Relaxed crystal structures

BaPdSn3 (I4mm), relaxed in r2SCAN+rVV10:
{"group": "I4mm", "cell": {"a": 4.906, "c": 11.159}, "sites": [["Ba", "2a", 0, 0, 0], ["Pd", "2a", 0, 0, 0.3504], ["Sn", "2a", 0, 0, 0.5879], ["Sn", "4b", 0, 0.5, 0.2504]]}

Ba4PdTe5 (Immm), relaxed in r2SCAN+rVV10:
{"group": "Immm", "cell": {"a": 5.213, "b": 4.811, "c": 31.232}, "sites": [["Pd", "2a", 0, 0, 0], ["Te", "2b", 0.5, 0, 0], ["Te", "4i", 0, 0, 0.0859], ["Ba", "4i", 0, 0, 0.4199], ["Ba", "4i", 0, 0, 0.1951], ["Te", "4i", 0, 0, 0.3064]]}

Ba6PdPt2Te (C2/m), relaxed in r2SCAN+rVV10:
{"group": "C2/m", "cell": {"a": 7.985, "b": 13.798, "c": 8.377, "beta": 109.26}, "sites": [["Pt", "4g", 0, 0.1638, 0], ["Pd", "2b", 0, 0.5, 0], ["Te", "2c", 0, 0, 0.5], ["Ba", "4i", 0.2344, 0, 0.2191], ["Ba", "8j", 0.2457, 0.3331, 0.215]]}

Ba5Pd3Sn2 (Cmcm), relaxed in r2SCAN+rVV10:
{"group": "Cmcm", "cell": {"a": 5.031, "b": 11.733, "c": 23.275}, "sites": [["Pd", "4c", 0, 0.4445, 0.25], ["Sn", "8f", 0, 0.5519, 0.1479], ["Pd", "8f", 0, 0.436, 0.0481], ["Ba", "4c", 0, 0.1421, 0.25], ["Ba", "8f", 0, 0.8531, 0.1475], ["Ba", "8f", 0, 0.1406, 0.0459]]}

Ba13Pd2Pt5 (C2/m), relaxed in r2SCAN+rVV10:
{"group": "C2/m", "cell": {"a": 15.09, "b": 4.563, "c": 26.47, "beta": 108.89}, "sites": [["Pt", "2a", 0, 0, 0], ["Pt", "4i", 0.5385, 0, 0.1543], ["Pt", "4i", 0.0758, 0, 0.3085], ["Pd", "4i", 0.6119, 0, 0.4636], ["Ba", "2c", 0, 0, 0.5], ["Ba", "4i", 0.2212, 0, 0.4254], ["Ba", "4i", 0.6794, 0, 0.2701], ["Ba", "4i", 0.1417, 0, 0.1157], ["Ba", "4i", 0.3971, 0, 0.0388], ["Ba", "4i", 0.9353, 0, 0.193], ["Ba", "4i", 0.4718, 0, 0.3464]]}
